Relaxed surfaces of Ag2SiO3 (Cmc21)

Miller indices refer to the conventional cell with roughly a = 9.9 Å, b = 6.7 Å, c = 4.8 Å. A slab's termination, or an adsorbate's site, needn't be the most stable one. Unless it was free, the lattice is the bulk crystal's, which may come from another functional.

A (100) slab (12 Ag, 18 O and 6 Si atoms), relaxed in r2SCAN:
36
Lattice="4.9604 0 0 0 6.6888 0 0 0 27.0742" pbc="T T F"
Ag 4.459 0.394 7.322
O 1.187 1.647 7.263
O 3.667 5.042 7.263
Ag 1.978 6.294 7.322
Si 1.487 2.441 8.643
Si 3.968 4.248 8.643
O 3.083 2.859 8.668
O 0.603 3.83 8.668
O 1.177 1.579 9.974
O 3.657 5.11 9.974
Ag 3.877 0.714 10.16
Ag 1.396 5.975 10.16
Ag 1.398 2.642 12.032
Ag 3.878 4.046 12.032
O 3.622 1.766 12.193
O 1.142 4.923 12.193
O 0.548 0.468 13.537
Si 3.915 0.929 13.537
Si 1.435 5.76 13.537
O 3.028 6.221 13.537
O 3.622 1.766 14.881
O 1.142 4.923 14.881
Ag 1.398 2.642 15.042
Ag 3.878 4.046 15.042
Ag 3.877 0.714 16.914
Ag 1.396 5.975 16.914
O 1.177 1.579 17.1
O 3.657 5.11 17.1
Si 1.487 2.441 18.431
O 3.083 2.859 18.406
O 0.603 3.83 18.406
Si 3.968 4.248 18.431
Ag 4.459 0.394 19.752
O 1.187 1.647 19.812
O 3.667 5.042 19.812
Ag 1.978 6.294 19.752

A (110) slab (8 Ag, 12 O and 4 Si atoms), relaxed in r2SCAN with the first 10 atoms held:
24
Lattice="4.9604 0 0 0 5.9025 0 0 0 24.8776" pbc="T T F"
O 2.019 2.122 10.361
Si 2.319 3.702 10.443
Ag 4.784 1.502 11.042
O 2.019 4.345 11.89
Ag 2.304 0.729 12.166
Ag 4.784 3.931 12.712
O 4.499 0.315 12.988
Ag 2.304 3.158 13.836
Si 4.799 0.958 14.434
O 4.499 2.539 14.517
O 4.558 4.006 7.411
Ag 4.63 2.01 7.774
Ag 2.158 0.827 8.46
Si 4.806 4.64 8.845
O 4.459 0.317 8.93
O 1.43 4.506 9.318
O 3.918 3.945 10.079
O 1.438 0.715 14.798
O 3.91 0.155 15.56
O 1.979 4.343 15.948
Si 2.325 0.02 16.032
Ag 4.638 3.833 16.417
Ag 2.149 2.65 17.104
O 2.078 0.654 17.466
